Relaxed point defects in Al5PSi18C20N4 (P1)

Each is one defect in a periodic cell, named by the atoms that it adds and removes. Nearby atoms may have rearranged, and its site needn't be the most stable one. Unless it was free, the lattice is the bulk crystal's, which may come from another functional.

Si in place of one P atom (Al40C160N32P7Si145, charge -1), relaxed in r2SCAN:
384
Lattice="-10.68 12.3269 0.0025 0.0043 -6.1628 -15.1364 -16.0194 -6.163 0.0046" pbc="T T T"
C -18.688 -4.621 -13.305
C -13.348 -4.621 -13.306
C -8.007 -4.623 -13.307
C -2.667 -4.622 -13.309
C -24.027 1.543 -13.304
C -18.687 1.542 -13.306
C -13.347 1.542 -13.307
C -16.018 -9.244 -13.233
C -10.679 -9.244 -13.235
C -18.685 -7.702 -13.238
C -13.347 -7.702 -13.24
C -8.007 -7.703 -13.242
C -16.021 -6.164 -13.155
C -10.682 -6.165 -13.156
C -5.341 -6.165 -13.158
C -21.359 -3.08 -13.23
C -16.019 -3.082 -13.233
C -10.679 -3.081 -13.234
C -5.339 -3.081 -13.236
C -24.027 -1.539 -13.235
C -18.685 -1.538 -13.239
C -13.347 -1.539 -13.24
C -8.007 -1.54 -13.24
C -21.361 -0.001 -13.155
C -16.021 -0.001 -13.156
C -10.678 -0.003 -13.153
C -5.341 0.002 -13.154
C -8.006 1.541 -13.237
C -16.02 3.082 -13.235
C -10.677 3.083 -13.234
C -13.348 4.624 -13.241
C -10.681 6.163 -13.157
Si -14.243 -9.235 -12.642
Si -16.905 -7.695 -12.617
Si -11.564 -7.694 -12.618
Si -19.602 -6.172 -12.632
Si -14.257 -6.172 -12.633
Si -8.916 -6.172 -12.635
Si -3.576 -6.174 -12.636
Si -16.893 -4.632 -12.63
Si -11.549 -4.63 -12.631
Si -6.21 -4.631 -12.632
Si -0.869 -4.635 -12.633
Si -19.588 -3.07 -12.643
Si -14.243 -3.069 -12.643
Si -8.901 -3.065 -12.645
Si -3.564 -3.071 -12.646
Si -22.247 -1.535 -12.618
Si -16.904 -1.531 -12.617
Si -11.56 -1.527 -12.62
Si -6.227 -1.527 -12.622
Si -24.934 -0.015 -12.632
Si -19.597 -0.01 -12.632
Si -14.255 -0.008 -12.634
Si -8.906 0.005 -12.625
Si -22.23 1.529 -12.628
Si -16.89 1.531 -12.629
Si -11.543 1.532 -12.634
Si -6.228 1.533 -12.622
Si -19.583 3.093 -12.641
Si -14.242 3.092 -12.644
Si -8.894 3.078 -12.635
Si -16.904 4.633 -12.618
Si -11.56 4.628 -12.622
N -14.234 -9.253 -10.869
N -19.556 -6.154 -10.852
N -14.219 -6.155 -10.855
N -8.879 -6.156 -10.856
N -16.925 -4.612 -10.851
N -11.586 -4.613 -10.852
N -6.246 -4.611 -10.852
N -0.906 -4.611 -10.855
N -19.572 -3.089 -10.867
N -14.233 -3.09 -10.869
N -8.895 -3.092 -10.869
N -3.554 -3.089 -10.872
N -24.899 0.011 -10.852
N -19.558 0.008 -10.854
N -14.217 0.009 -10.856
N -16.925 1.551 -10.851
N -11.584 1.552 -10.851
N -19.574 3.073 -10.868
N -14.233 3.074 -10.869
N -8.899 3.084 -10.853
N -14.219 6.173 -10.855
N -16.912 -7.714 -10.836
N -11.574 -7.716 -10.838
N -22.253 -1.551 -10.834
N -16.911 -1.551 -10.837
N -11.573 -1.554 -10.837
N -6.233 -1.55 -10.838
N -8.884 -0.001 -10.839
N -22.266 1.551 -10.849
N -6.234 1.552 -10.836
N -16.913 4.612 -10.837
N -11.574 4.614 -10.838
Al -15.125 -7.704 -10.135
Al -9.786 -7.703 -10.137
Al -17.792 -6.164 -10.122
Al -12.452 -6.164 -10.122
Al -7.111 -6.163 -10.124
Al -20.472 -4.623 -10.13
Al -15.133 -4.622 -10.136
Al -9.792 -4.623 -10.138
Al -4.453 -4.621 -10.138
Al -17.802 -3.081 -10.119
Al -12.46 -3.081 -10.12
Al -7.122 -3.078 -10.121
Al -1.782 -3.081 -10.122
Al -20.468 -1.541 -10.135
Al -15.124 -1.538 -10.137
Al -9.785 -1.54 -10.134
Al -4.447 -1.537 -10.14
Al -23.132 -0.003 -10.12
Al -17.792 -0.001 -10.121
Al -12.447 0.001 -10.125
Al -7.113 0.004 -10.122
Al -25.812 1.539 -10.132
Al -20.474 1.539 -10.133
Al -15.131 1.54 -10.136
Al -9.788 1.541 -10.136
Al -23.142 3.08 -10.115
Al -17.801 3.082 -10.118
Al -12.458 3.082 -10.121
Al -7.123 3.08 -10.119
Al -15.124 4.624 -10.137
Al -9.786 4.625 -10.134
Al -12.451 6.163 -10.124
C -15.127 -7.703 -8.172
C -17.797 -6.162 -8.162
C -12.457 -6.164 -8.163
C -15.128 -4.621 -8.173
C -9.788 -4.623 -8.173
C -4.448 -4.621 -8.174
C -17.798 -3.08 -8.159
C -12.459 -3.083 -8.16
C -7.12 -3.081 -8.16
C -1.78 -3.081 -8.163
C -20.466 -1.54 -8.171
C -15.126 -1.54 -8.173
C -9.787 -1.543 -8.17
C -4.447 -1.539 -8.175
C -23.138 0.001 -8.159
C -17.796 0.001 -8.162
C -12.456 -0.001 -8.163
C -7.117 0 -8.16
C -20.468 1.542 -8.17
C -15.127 1.541 -8.172
C -9.788 1.541 -8.17
C -4.446 1.542 -8.171
C -23.139 3.082 -8.157
C -17.798 3.082 -8.159
C -12.458 3.082 -8.161
C -7.119 3.082 -8.158
C -20.466 4.623 -8.171
C -15.126 4.623 -8.173
C -9.788 4.625 -8.17
C -17.797 6.164 -8.161
C -12.457 6.165 -8.163
C -9.788 7.706 -8.173
Si -16.906 -7.702 -7.558
Si -14.239 -6.163 -7.562
Si -8.898 -6.164 -7.564
Si -16.906 -4.622 -7.561
Si -11.566 -4.624 -7.561
Si -6.226 -4.622 -7.563
Si -19.578 -3.079 -7.56
Si -14.238 -3.08 -7.564
Si -8.899 -3.081 -7.563
Si -3.559 -3.079 -7.565
Si -22.247 -1.539 -7.556
Si -16.905 -1.539 -7.56
Si -11.565 -1.541 -7.56
Si -6.227 -1.538 -7.561
Si -19.578 0 -7.561
Si -14.237 -0.001 -7.564
Si -8.899 -0.001 -7.563
Si -3.558 0.001 -7.565
Si -22.247 1.54 -7.554
Si -16.905 1.54 -7.561
Si -11.565 1.54 -7.562
Si -6.226 1.541 -7.561
Si -24.918 3.083 -7.556
Si -19.578 3.083 -7.561
Si -14.237 3.083 -7.564
Si -8.899 3.083 -7.563
Si -22.247 4.623 -7.556
Si -16.905 4.624 -7.559
Si -11.566 4.624 -7.559
Si -14.238 6.164 -7.563
Si -8.899 6.164 -7.559
Si -11.566 7.704 -7.561
C -14.24 -6.162 -5.656
C -16.905 -4.621 -5.658
C -11.565 -4.624 -5.658
C -6.225 -4.623 -5.659
C -19.578 -3.077 -5.656
C -14.239 -3.079 -5.659
C -8.899 -3.081 -5.659
C -3.559 -3.077 -5.661
C -16.903 -1.538 -5.652
C -11.565 -1.541 -5.652
C -6.225 -1.539 -5.653
C -0.887 -1.536 -5.658
C -19.576 0 -5.654
C -14.238 -0.001 -5.654
C -8.9 -0.002 -5.653
C -3.559 0.002 -5.656
C -22.244 1.541 -5.654
C -16.902 1.54 -5.658
C -11.565 1.538 -5.659
C -6.225 1.541 -5.657
C -24.919 3.085 -5.654
C -19.576 3.085 -5.658
C -14.237 3.083 -5.659
C -8.901 3.082 -5.66
C -22.244 4.625 -5.651
C -16.902 4.624 -5.652
C -11.566 4.623 -5.654
C -6.224 4.624 -5.655
C -19.578 6.162 -5.652
C -14.238 6.163 -5.654
C -8.899 6.164 -5.653
C -11.566 7.705 -5.66
Si -18.686 -4.618 -5.054
Si -13.346 -4.62 -5.056
Si -8.006 -4.621 -5.057
Si -18.685 1.544 -5.055
Si -13.345 1.543 -5.057
Si -8.007 1.543 -5.057
Si -13.346 7.708 -5.055
Si -16.017 -6.16 -5.033
Si -16.017 -3.082 -5.044
Si -10.678 -3.085 -5.045
Si -5.338 -3.082 -5.047
Si -18.684 -1.539 -5.042
Si -13.345 -1.542 -5.043
Si -8.005 -1.542 -5.045
Si -2.665 -1.539 -5.046
Si -21.356 0.002 -5.029
Si -16.016 0.002 -5.033
Si -10.678 0 -5.034
Si -5.337 0.003 -5.035
Si -24.026 1.544 -5.039
Si -21.356 3.081 -5.041
Si -16.016 3.08 -5.045
Si -10.678 3.08 -5.046
Si -5.338 3.082 -5.045
Si -24.026 4.624 -5.039
Si -18.683 4.622 -5.042
Si -13.344 4.623 -5.044
Si -8.006 4.621 -5.044
Si -21.357 6.164 -5.03
Si -16.016 6.166 -5.033
Si -10.678 6.165 -5.032
Si -10.679 9.247 -5.045
C -13.346 -4.616 -3.164
C -18.685 1.546 -3.162
C -13.345 1.545 -3.163
C -8.007 1.544 -3.164
C -2.666 1.549 -3.166
C -18.685 7.708 -3.162
C -13.344 7.711 -3.163
C -8.005 7.709 -3.156
C -10.682 9.246 -3.154
C -16.017 -6.158 -3.117
C -16.018 -3.084 -3.143
C -10.679 -3.087 -3.143
C -5.339 -3.085 -3.146
C -18.681 -1.541 -3.136
C -13.343 -1.542 -3.137
C -8.004 -1.544 -3.138
C -2.664 -1.539 -3.14
C -21.354 0.002 -3.122
C -16.016 0.003 -3.116
C -10.678 0.001 -3.117
C -5.338 0.005 -3.118
C -21.354 3.079 -3.147
C -16.016 3.077 -3.143
C -10.679 3.076 -3.145
C -5.34 3.079 -3.144
C -24.024 4.625 -3.142
C -18.679 4.621 -3.136
C -13.342 4.62 -3.137
C -8.006 4.615 -3.148
C -21.357 6.165 -3.114
C -16.015 6.167 -3.116
C -10.68 6.165 -3.126
Si -15.11 -4.613 -2.522
Si -9.77 -4.617 -2.523
Si -17.794 -3.088 -2.537
Si -12.455 -3.091 -2.539
Si -7.115 -3.091 -2.541
Si -15.126 -1.552 -2.508
Si -9.787 -1.554 -2.511
Si -4.447 -1.55 -2.513
Si -20.466 -1.548 -2.505
Si -17.813 0.015 -2.527
Si -12.473 0.013 -2.528
Si -7.135 0.013 -2.53
Si -1.793 0.015 -2.533
Si -20.453 1.549 -2.52
Si -15.108 1.55 -2.521
Si -9.771 1.55 -2.523
Si -4.43 1.553 -2.524
Si -23.13 3.081 -2.52
Si -17.793 3.072 -2.538
Si -12.453 3.073 -2.539
Si -7.118 3.074 -2.539
Si -25.804 4.608 -2.505
Si -20.463 4.608 -2.506
Si -15.124 4.611 -2.509
Si -9.785 4.615 -2.51
Si -23.156 6.175 -2.524
Si -17.811 6.176 -2.528
Si -12.469 6.177 -2.528
Si -7.132 6.165 -2.515
Si -15.107 7.714 -2.522
Si -9.778 7.716 -2.508
Si -12.452 9.24 -2.538
C -15.03 -4.557 -0.618
C -17.788 -3.136 -0.596
C -12.453 -3.129 -0.597
C -15.117 -1.606 -0.641
C -9.778 -1.608 -0.643
C -4.444 -1.604 -0.646
C -17.907 0.057 -0.625
C -12.568 0.058 -0.625
C -7.23 0.051 -0.627
C -1.888 0.056 -0.629
C -20.373 1.607 -0.616
C -15.03 1.604 -0.617
C -9.691 1.601 -0.619
C -4.35 1.603 -0.621
C -17.791 3.028 -0.597
C -12.454 3.03 -0.598
C -7.115 3.012 -0.598
C -23.103 3.089 -0.614
C -20.437 4.563 -0.64
C -15.121 4.554 -0.642
C -9.777 4.552 -0.644
C -4.426 4.55 -0.644
C -23.248 6.232 -0.623
C -17.901 6.224 -0.625
C -12.578 6.215 -0.627
C -7.2 6.155 -0.65
C -20.37 7.768 -0.617
C -15.032 7.769 -0.619
C -9.754 7.767 -0.644
C -17.794 9.193 -0.598
C -12.466 9.204 -0.597
C -9.776 10.722 -0.645
P -13.362 -4.62 -0.026
Si -15.984 -3.086 0
Si -10.646 -3.085 -0.002
Si -18.727 -1.54 -0.007
Si -13.389 -1.536 -0.008
Si -8.05 -1.54 -0.01
Al -16.016 0.001 -0.004
Al -10.674 0.001 -0.005
Al -5.337 0.002 -0.007
P -18.709 1.542 -0.025
P -13.362 1.543 -0.026
P -8.022 1.537 -0.027
P -2.682 1.54 -0.029
Si -21.335 3.093 -0.007
Si -15.988 3.078 0
Si -10.643 3.082 -0.002
Si -5.308 3.08 -0.005
Si -24.056 4.618 -0.013
Si -18.721 4.628 -0.008
Si -13.391 4.628 -0.009
Si -8.036 4.627 -0.02
Al -26.69 6.158 -0.002
Al -21.355 6.159 -0.005
Al -16.011 6.166 -0.004
Al -10.671 6.173 -0.011
Al -5.347 6.156 -0.011
P -18.702 7.705 -0.026
P -13.361 7.707 -0.029
Si -8.02 7.704 -0.025
Si -15.987 9.243 -0.002
Si -10.646 9.23 -0.014
Si -13.393 10.788 -0.01
